Relaxed structures: RbAlAsH

In RbAlAsH, every Al atom was replaced by Ga or In. Each began in the structure of RbAlAsH, and the atoms and the lattice relaxed within its symmetry.

RbAlAsH (P63mc), relaxed in vdW-DF3-opt1 (Quantum ESPRESSO):
{"group": "P6_3mc", "cell": {"a": 4.089, "c": 12.608}, "sites": [["Al", "2a", 0, 0, 0.2389], ["As", "2b", "1/3", "2/3", 0.3025], ["H", "2a", 0, 0, 0.107], ["Rb", "2b", "1/3", "2/3", 0.0027]]}

RbAlAsH (P63mc), relaxed in LDA (SIESTA):
{"group": "P6_3mc", "cell": {"a": 4.059, "c": 12.388}, "sites": [["Al", "2a", 0, 0, 0.2395], ["As", "2b", "1/3", "2/3", 0.3033], ["H", "2a", 0, 0, 0.1046], ["Rb", "2b", "1/3", "2/3", 0.0038]]}

RbGaAsH (P63mc), relaxed in PBEsol (GPAW):
{"group": "P6_3mc", "cell": {"a": 4.09, "c": 12.603}, "sites": [["As", "2b", "1/3", "2/3", 0.3039], ["Ga", "2a", 0, 0, 0.2382], ["H", "2a", 0, 0, 0.1051], ["Rb", "2b", "1/3", "2/3", 0.0039]]}

RbGaAsH (P63mc), relaxed in r2SCAN (VASP):
{"group": "P6_3mc", "cell": {"a": 4.089, "c": 12.741}, "sites": [["As", "2b", "1/3", "2/3", 0.3014], ["Ga", "2a", 0, 0, 0.2374], ["H", "2a", 0, 0, 0.1092], ["Rb", "2b", "1/3", "2/3", 0.0031]]}

RbInAsH (P63mc), relaxed in vdW-DF3-opt1 (Quantum ESPRESSO):
{"group": "P6_3mc", "cell": {"a": 4.338, "c": 12.628}, "sites": [["As", "2b", "1/3", "2/3", 0.3138], ["H", "2a", 0, 0, 0.0947], ["In", "2a", 0, 0, 0.2398], ["Rb", "2b", "1/3", "2/3", 0.0027]]}

RbInAsH (P63mc), relaxed in LDA (SIESTA):
{"group": "P6_3mc", "cell": {"a": 4.295, "c": 12.368}, "sites": [["As", "2b", "1/3", "2/3", 0.3151], ["H", "2a", 0, 0, 0.0929], ["In", "2a", 0, 0, 0.24], ["Rb", "2b", "1/3", "2/3", 0.0032]]}

RbGaAsH (P63mc), held on the lattice of RbAlAsH, relaxed in HSE06 (VASP):
{"group": "P6_3mc", "cell": {"a": 4.096, "c": 12.838}, "sites": [["As", "2b", "1/3", "2/3", 0.3011], ["Ga", "2a", 0, 0, 0.2377], ["H", "2a", 0, 0, 0.1098], ["Rb", "2b", "1/3", "2/3", 0.0024]]}

RbGaAsH (P63mc), held on the lattice of RbAlAsH, relaxed in PBEsol (GPAW):
{"group": "P6_3mc", "cell": {"a": 4.091, "c": 12.64}, "sites": [["As", "2b", "1/3", "2/3", 0.3038], ["Ga", "2a", 0, 0, 0.2381], ["H", "2a", 0, 0, 0.1053], ["Rb", "2b", "1/3", "2/3", 0.0039]]}

RbGaAsH (P63mc), held on the lattice of RbAlAsH, relaxed in r2SCAN (VASP):
{"group": "P6_3mc", "cell": {"a": 4.096, "c": 12.809}, "sites": [["As", "2b", "1/3", "2/3", 0.3012], ["Ga", "2a", 0, 0, 0.2374], ["H", "2a", 0, 0, 0.1097], ["Rb", "2b", "1/3", "2/3", 0.0029]]}
